Relaxed crystal structures

Zn3GaAlSe6 (R3), relaxed in r2SCANh:
{"group": "R3", "cell": {"a": 6.864, "c": 19.341}, "sites": [["Zn", "9b", 0.0057, 0.3155, 0], ["Ga", "3a", 0, 0, 0.1648], ["Al", "3a", 0, 0, 0.5007], ["Se", "3a", 0, 0, 0.2905], ["Se", "3a", 0, 0, 0.626], ["Se", "3a", 0, 0, 0.948], ["Se", "9b", 0.0014, 0.3361, 0.1271]]}

Al2Se3 (Cc), relaxed in r2SCANh:
{"group": "Cc", "cell": {"a": 11.799, "b": 6.765, "c": 7.38, "beta": 121.09}, "sites": [["Al", "4a", 0.125, 0.0965, 0.378], ["Al", "4a", 0.4662, 0.0659, 0.3902], ["Se", "4a", -0.0046, 0.0859, -0.0062], ["Se", "4a", 0.329, 0.0887, 0.0055], ["Se", "4a", 0.6683, 0.0884, 0.0181]]}

LiAlSe2 (I-42d), relaxed in r2SCANh:
{"group": "I-42d", "cell": {"a": 5.869, "c": 10.782}, "sites": [["Li", "4a", 0, 0, 0], ["Al", "4b", 0, 0, 0.5], ["Se", "8d", 0.2749, 0.25, 0.125]]}

Li3Al3Se4S2 (Pna21), relaxed in r2SCANh:
{"group": "Pna2_1", "cell": {"a": 20.193, "b": 8.138, "c": 6.431}, "sites": [["Li", "4a", 0.0259, 0.613, 1.0207], ["Li", "4a", 0.3593, 0.6389, 0.997], ["Li", "4a", 0.6999, 0.6143, 0.9967], ["Al", "4a", 0.022, 0.132, 0.007], ["Al", "4a", 0.3598, 0.1275, 0.0031], ["Al", "4a", 0.6907, 0.1184, 0.0166], ["Se", "4a", 0.0219, 0.1189, 0.3776], ["Se", "4a", 0.3566, 0.1236, 0.3752], ["S", "4a", 0.6864, 0.1025, 0.3692], ["S", "4a", 0.0327, 0.6391, 0.4007], ["Se", "4a", 0.3654, 0.644, 0.3934], ["Se", "4a", 0.6978, 0.6308, 0.3939]]}

KAlSe2 (C2/c), relaxed in r2SCANh:
{"group": "C2/c", "cell": {"a": 10.916, "b": 10.916, "c": 15.415, "beta": 100.24}, "sites": [["K", "8f", 0.4638, 0.3122, 0.1107], ["K", "8f", 0.2844, 0.0616, 0.3879], ["Al", "8f", 0.1015, 0.1892, 0.1625], ["Al", "8f", 0.1451, 0.4357, 0.338], ["Se", "4e", 0, 0.0571, 0.25], ["Se", "4e", 0, 0.5676, 0.25], ["Se", "8f", 0.2053, 0.0631, 0.0699], ["Se", "8f", 0.2554, 0.3122, 0.2506], ["Se", "8f", 0.0455, 0.3126, 0.4339]]}

LiMg2AlSe4 (Pmn21), relaxed in r2SCANh:
{"group": "Pmn2_1", "cell": {"a": 8.368, "b": 7.096, "c": 6.677}, "sites": [["Mg", "4b", 0.2529, 0.3266, 0], ["Li", "2a", 0, 0.8405, -0.0043], ["Al", "2a", 0, 0.1744, 0.5007], ["Se", "4b", 0.2376, 0.3269, 0.3859], ["Se", "2a", 0, 0.8571, 0.3805], ["Se", "2a", 0, 0.1754, 0.8582]]}

Li3Al3Se4S2 (Pna21), relaxed in r2SCANh:
{"group": "Pna2_1", "cell": {"a": 6.72, "b": 24.423, "c": 6.437}, "sites": [["Li", "4a", 0.085, 0.2031, 0.992], ["Li", "4a", 0.0773, 0.5451, 0.997], ["Li", "4a", 0.0999, 0.8739, 0.0207], ["Al", "4a", 0.0704, 0.0436, 0.0078], ["Al", "4a", 0.0853, 0.3752, 0.015], ["Al", "4a", 0.0667, 0.7072, -0.0016], ["Se", "4a", 0.0626, 0.04, 0.3784], ["S", "4a", 0.0696, 0.3698, 0.3667], ["Se", "4a", 0.055, 0.7054, 0.3698], ["Se", "4a", 0.0935, 0.2104, 0.3889], ["Se", "4a", 0.0906, 0.5461, 0.3952], ["S", "4a", 0.0965, 0.8811, 0.4005]]}

Li3Al3Se4S2 (Fdd2), relaxed in r2SCANh:
{"group": "Fdd2", "cell": {"a": 24.454, "b": 8.152, "c": 10.546}, "sites": [["Li", "8a", 0, 0, 0], ["Li", "16b", 0.3296, -0.0024, -0.0246], ["Al", "8a", 0, 0, 0.4883], ["Al", "16b", 0.3317, -0.0072, 0.4813], ["Se", "16b", 0.0855, 0.9962, 0.8611], ["Se", "16b", 0.4208, 0.9862, 0.8568], ["S", "16b", 0.756, 0.9804, 0.858]]}

Li3Al3Se4S2 (Pna21), relaxed in r2SCANh:
{"group": "Pna2_1", "cell": {"a": 6.817, "b": 8.131, "c": 19.141}, "sites": [["Li", "4a", 0.0941, 0.6315, 0.999], ["Li", "4a", 0.0856, 0.6205, 0.3385], ["Li", "4a", 0.1012, 0.6324, 0.6663], ["Al", "4a", 0.0642, 0.1202, 0.0082], ["Al", "4a", 0.0703, 0.124, 0.343], ["Al", "4a", 0.0735, 0.1232, 0.6704], ["S", "4a", 0.0559, 0.1104, 0.1265], ["S", "4a", 0.0632, 0.112, 0.4614], ["Se", "4a", 0.0674, 0.1181, 0.795], ["Se", "4a", 0.0925, 0.6342, 0.1323], ["Se", "4a", 0.1014, 0.6363, 0.4707], ["Se", "4a", 0.099, 0.638, 0.8024]]}
